Relaxed surfaces of Ca2TeSe (R-3m)

Miller indices refer to the conventional cell with roughly a = 4.3 Å, c = 21.3 Å. A slab's termination, or an adsorbate's site, needn't be the most stable one. Unless it was free, the lattice is the bulk crystal's, which may come from another functional.

A (10-14) slab (10 Ca, 5 Se and 5 Te atoms), relaxed in r2SCAN+rVV10:
20
Lattice="4.3274 0 0 0 8.6775 0 0 0 27.4095" pbc="T T F"
Te 2.164 2.19 7.399
Ca 0 4.481 7.623
Se 2.164 6.559 7.615
Ca 0 8.611 7.722
Se 0 0.034 10.647
Ca 2.164 2.097 10.638
Ca 2.164 6.628 10.575
Te 0 4.352 10.671
Ca 0 0.122 13.624
Se 2.164 2.181 13.705
Te 2.164 6.519 13.705
Ca 0 4.24 13.785
Te 0 0.01 16.739
Ca 2.164 2.264 16.771
Se 0 4.328 16.763
Ca 2.164 6.411 16.834
Ca 0 4.428 19.687
Se 2.164 6.48 19.794
Ca 0 8.557 19.786
Te 2.164 2.171 20.01
